Relaxed structures from a DFT study of CH3CH2CH2CH adsorbed on Pt(111)

They can include metastable forms and reference structures, such as a clean host or a free molecule. Learned potentials proposed many of the starting structures, and made any amorphous part.

A slab (C4H8Pt76), relaxed in rev-vdW-DF2 with the first 38 atoms held:
88
Lattice="12.1874 0 0 -6.0937 10.5546 0 0 0 25" pbc="T T F"
Pt 0 0 6
Pt 4.811 0.555 6
Pt 9.622 1.111 6
Pt 2.245 1.667 6
Pt 7.056 2.222 6
Pt -0.321 2.777 6
Pt 4.49 3.333 6
Pt 9.301 3.889 6
Pt 1.924 4.444 6
Pt 6.735 5 6
Pt -0.641 5.555 6
Pt 4.169 6.111 6
Pt -3.207 6.666 6
Pt 1.604 7.222 6
Pt 6.414 7.777 6
Pt -0.962 8.333 6
Pt 3.849 8.888 6
Pt -3.528 9.444 6
Pt 1.283 9.999 6
Pt 3.207 0.37 8.283
Pt 8.018 0.926 8.283
Pt 0.641 1.481 8.283
Pt 5.452 2.037 8.283
Pt 10.263 2.592 8.283
Pt 2.886 3.148 8.283
Pt 7.697 3.703 8.283
Pt 0.321 4.259 8.283
Pt 5.132 4.814 8.283
Pt -2.245 5.37 8.283
Pt 2.566 5.925 8.283
Pt 7.377 6.481 8.283
Pt 0 7.036 8.283
Pt 4.811 7.592 8.283
Pt -2.566 8.147 8.283
Pt 2.245 8.703 8.283
Pt -5.132 9.258 8.283
Pt -0.321 9.814 8.283
Pt 4.49 10.369 8.283
Pt 1.599 0.194 10.537
Pt 6.418 0.734 10.52
Pt 11.221 1.3 10.543
Pt 3.849 1.858 10.541
Pt 1.266 2.97 10.543
Pt 3.532 4.628 10.544
Pt 0.964 5.735 10.535
Pt -1.597 6.853 10.531
Pt 3.231 7.393 10.543
Pt -4.17 7.967 10.532
Pt 0.656 8.512 10.536
Pt 5.459 9.065 10.538
Pt -1.923 9.632 10.54
Pt 2.897 10.181 10.541
Pt 8.669 2.416 10.56
Pt 6.099 3.53 10.561
Pt -1.318 4.077 10.587
Pt 8.337 5.176 10.575
Pt 5.803 6.268 10.587
Pt 0.001 0.024 12.834
Pt 4.81 0.568 12.833
Pt 9.628 1.115 12.841
Pt 2.241 1.688 12.831
Pt 7.038 2.17 12.784
Pt -0.338 2.802 12.843
Pt 4.49 3.342 12.841
Pt 1.938 4.459 12.835
Pt -0.611 5.578 12.833
Pt -3.165 6.752 12.798
Pt 1.628 7.231 12.83
Pt 6.423 7.806 12.839
Pt -0.934 8.359 12.831
Pt 3.864 8.89 12.837
Pt -3.526 9.486 12.831
Pt 1.301 9.995 12.831
Pt 4.207 6.111 12.85
Pt 9.29 3.929 13.017
Pt 6.771 5.013 13.015
C 8.008 4.42 14.553
H 7.619 3.506 15.038
H -3.266 6.32 15.114
H -1.512 3.647 15.604
C 8.404 5.45 15.581
H -0.979 5.325 15.829
H 7.465 5.857 16.003
C -1.506 4.487 16.317
C 9.269 4.89 16.726
H 8.744 4.027 17.174
H -0.914 4.18 17.191
H -2.872 5.665 17.508

A slab (C4H8Pt76), relaxed in rev-vdW-DF2 with the first 38 atoms held:
88
Lattice="12.1874 0 0 -6.0937 10.5546 0 0 0 25" pbc="T T F"
Pt 0 0 6
Pt 4.811 0.555 6
Pt 9.622 1.111 6
Pt 2.245 1.667 6
Pt 7.056 2.222 6
Pt -0.321 2.777 6
Pt 4.49 3.333 6
Pt 9.301 3.889 6
Pt 1.924 4.444 6
Pt 6.735 5 6
Pt -0.641 5.555 6
Pt 4.169 6.111 6
Pt -3.207 6.666 6
Pt 1.604 7.222 6
Pt 6.414 7.777 6
Pt -0.962 8.333 6
Pt 3.849 8.888 6
Pt -3.528 9.444 6
Pt 1.283 9.999 6
Pt 3.207 0.37 8.283
Pt 8.018 0.926 8.283
Pt 0.641 1.481 8.283
Pt 5.452 2.037 8.283
Pt 10.263 2.592 8.283
Pt 2.886 3.148 8.283
Pt 7.697 3.703 8.283
Pt 0.321 4.259 8.283
Pt 5.132 4.814 8.283
Pt -2.245 5.37 8.283
Pt 2.566 5.925 8.283
Pt 7.377 6.481 8.283
Pt 0 7.036 8.283
Pt 4.811 7.592 8.283
Pt -2.566 8.147 8.283
Pt 2.245 8.703 8.283
Pt -5.132 9.258 8.283
Pt -0.321 9.814 8.283
Pt 4.49 10.369 8.283
Pt 1.613 0.174 10.533
Pt 11.234 1.292 10.537
Pt 8.669 2.407 10.526
Pt 1.291 2.963 10.531
Pt -1.273 4.08 10.534
Pt 8.348 5.188 10.54
Pt 0.979 5.734 10.537
Pt 5.78 6.288 10.543
Pt -1.592 6.869 10.544
Pt 3.22 7.384 10.544
Pt -4.155 7.966 10.54
Pt 0.651 8.512 10.541
Pt 5.457 9.063 10.538
Pt 2.89 10.176 10.539
Pt 6.41 0.733 10.567
Pt 3.867 1.847 10.569
Pt 6.09 3.516 10.563
Pt 3.553 4.594 10.581
Pt -1.903 9.66 10.586
Pt 9.66 1.099 12.832
Pt 2.187 1.661 12.793
Pt 7.159 2.23 12.791
Pt -0.318 2.791 12.831
Pt 9.34 3.912 12.834
Pt 1.927 4.454 12.839
Pt 6.766 5.015 12.834
Pt -0.625 5.572 12.83
Pt 4.19 6.085 12.846
Pt -3.18 6.681 12.836
Pt 1.622 7.222 12.834
Pt 6.43 7.774 12.834
Pt -0.943 8.367 12.847
Pt 3.872 8.874 12.833
Pt -3.518 9.444 12.843
Pt 1.318 9.985 12.835
Pt 6.095 10.543 12.831
Pt 4.809 0.581 13.019
Pt 4.491 3.315 12.993
C 4.718 1.969 14.536
H 6.862 2.114 14.936
H 3.759 1.874 15.076
C 5.877 2.123 15.479
H 5.737 4.269 15.629
H 5.91 1.235 16.141
C 5.815 3.409 16.317
H 7.962 3.611 16.602
H 4.891 3.403 16.921
C 7.044 3.563 17.209
H 6.986 4.485 17.803
H 7.144 2.716 17.906

A slab (C4H8Pt76), relaxed in rev-vdW-DF2 with the first 38 atoms held:
88
Lattice="12.1874 0 0 -6.0937 10.5546 0 0 0 25" pbc="T T F"
Pt 0 0 6
Pt 4.811 0.555 6
Pt 9.622 1.111 6
Pt 2.245 1.667 6
Pt 7.056 2.222 6
Pt -0.321 2.777 6
Pt 4.49 3.333 6
Pt 9.301 3.889 6
Pt 1.924 4.444 6
Pt 6.735 5 6
Pt -0.641 5.555 6
Pt 4.169 6.111 6
Pt -3.207 6.666 6
Pt 1.604 7.222 6
Pt 6.414 7.777 6
Pt -0.962 8.333 6
Pt 3.849 8.888 6
Pt -3.528 9.444 6
Pt 1.283 9.999 6
Pt 3.207 0.37 8.283
Pt 8.018 0.926 8.283
Pt 0.641 1.481 8.283
Pt 5.452 2.037 8.283
Pt 10.263 2.592 8.283
Pt 2.886 3.148 8.283
Pt 7.697 3.703 8.283
Pt 0.321 4.259 8.283
Pt 5.132 4.814 8.283
Pt -2.245 5.37 8.283
Pt 2.566 5.925 8.283
Pt 7.377 6.481 8.283
Pt 0 7.036 8.283
Pt 4.811 7.592 8.283
Pt -2.566 8.147 8.283
Pt 2.245 8.703 8.283
Pt -5.132 9.258 8.283
Pt -0.321 9.814 8.283
Pt 4.49 10.369 8.283
Pt 6.421 0.742 10.532
Pt 11.248 1.281 10.544
Pt 3.847 1.857 10.531
Pt 8.673 2.401 10.536
Pt 1.288 2.955 10.537
Pt 6.095 3.521 10.54
Pt -1.273 4.07 10.541
Pt 3.523 4.638 10.537
Pt 8.342 5.177 10.52
Pt 0.958 5.745 10.544
Pt 5.773 6.303 10.542
Pt 3.19 7.414 10.545
Pt 5.456 9.072 10.545
Pt 2.887 10.179 10.537
Pt 1.632 0.157 10.59
Pt -1.595 6.86 10.557
Pt -4.165 7.974 10.562
Pt 0.61 8.522 10.582
Pt -1.928 9.62 10.572
Pt 4.846 0.643 12.793
Pt 9.643 1.12 12.83
Pt 2.25 1.697 12.84
Pt 7.081 2.246 12.831
Pt -0.308 2.779 12.837
Pt 4.491 3.376 12.83
Pt 9.317 3.883 12.831
Pt 1.923 4.468 12.834
Pt 6.733 5.012 12.832
Pt -0.637 5.557 12.84
Pt 4.163 6.132 12.831
Pt -3.227 6.614 12.782
Pt 1.584 7.247 12.847
Pt 6.415 7.787 12.842
Pt 3.861 8.902 12.836
Pt 1.309 10.018 12.837
Pt 0.036 0 12.852
Pt -0.97 8.367 12.992
Pt -3.489 9.461 13.027
C -2.235 8.852 14.545
H -2.625 7.934 15.017
H 4.525 0.289 15.116
H 0.351 9.418 15.615
C -1.764 9.848 15.572
H -0.68 7.224 16.211
C -0.495 9.399 16.326
H -2.594 9.994 16.292
C -0.599 8.018 16.969
H -0.281 10.162 17.092
H 0.296 7.805 17.571
H -1.475 7.947 17.633

A slab (C4H8Pt76), relaxed in rev-vdW-DF2 with the first 38 atoms held:
88
Lattice="12.1874 0 0 -6.0937 10.5546 0 0 0 25" pbc="T T F"
Pt 0 0 6
Pt 4.811 0.555 6
Pt 9.622 1.111 6
Pt 2.245 1.667 6
Pt 7.056 2.222 6
Pt -0.321 2.777 6
Pt 4.49 3.333 6
Pt 9.301 3.889 6
Pt 1.924 4.444 6
Pt 6.735 5 6
Pt -0.641 5.555 6
Pt 4.169 6.111 6
Pt -3.207 6.666 6
Pt 1.604 7.222 6
Pt 6.414 7.777 6
Pt -0.962 8.333 6
Pt 3.849 8.888 6
Pt -3.528 9.444 6
Pt 1.283 9.999 6
Pt 3.207 0.37 8.283
Pt 8.018 0.926 8.283
Pt 0.641 1.481 8.283
Pt 5.452 2.037 8.283
Pt 10.263 2.592 8.283
Pt 2.886 3.148 8.283
Pt 7.697 3.703 8.283
Pt 0.321 4.259 8.283
Pt 5.132 4.814 8.283
Pt -2.245 5.37 8.283
Pt 2.566 5.925 8.283
Pt 7.377 6.481 8.283
Pt 0 7.036 8.283
Pt 4.811 7.592 8.283
Pt -2.566 8.147 8.283
Pt 2.245 8.703 8.283
Pt -5.132 9.258 8.283
Pt -0.321 9.814 8.283
Pt 4.49 10.369 8.283
Pt 1.6 0.191 10.543
Pt 6.415 0.749 10.542
Pt 3.832 1.86 10.544
Pt 6.098 3.517 10.545
Pt 3.53 4.625 10.536
Pt 0.969 5.743 10.532
Pt 5.797 6.282 10.544
Pt -1.604 6.857 10.531
Pt 3.222 7.401 10.536
Pt -4.163 7.955 10.537
Pt 0.644 8.522 10.541
Pt 5.463 9.071 10.541
Pt -1.929 9.639 10.536
Pt 2.89 10.178 10.52
Pt 11.234 1.306 10.558
Pt 8.665 2.42 10.562
Pt 1.251 2.968 10.584
Pt -1.286 4.066 10.572
Pt 8.368 5.157 10.589
Pt 0.006 0.004 12.839
Pt 4.807 0.579 12.831
Pt 9.604 1.063 12.785
Pt 2.227 1.694 12.847
Pt 7.057 2.233 12.843
Pt 4.504 3.349 12.836
Pt 1.954 4.465 12.835
Pt -0.602 5.646 12.792
Pt 4.192 6.121 12.831
Pt -3.202 6.698 12.838
Pt 1.632 7.249 12.832
Pt 6.429 7.781 12.836
Pt -0.96 8.379 12.83
Pt 3.866 8.886 12.83
Pt -3.528 9.47 12.834
Pt 1.283 10.014 12.833
Pt 6.772 5.001 12.852
Pt -0.329 2.813 12.999
Pt 9.339 3.904 13.025
C -1.585 3.333 14.548
H -0.821 5.321 15.017
H 10.227 2.429 15.059
C -1.109 4.369 15.529
H 0.899 3.595 15.69
H -1.958 4.635 16.189
C 0.085 3.894 16.373
H 0.899 5.873 16.763
H -0.205 2.988 16.933
C 0.573 4.983 17.324
H 1.426 4.631 17.92
H -0.221 5.296 18.019
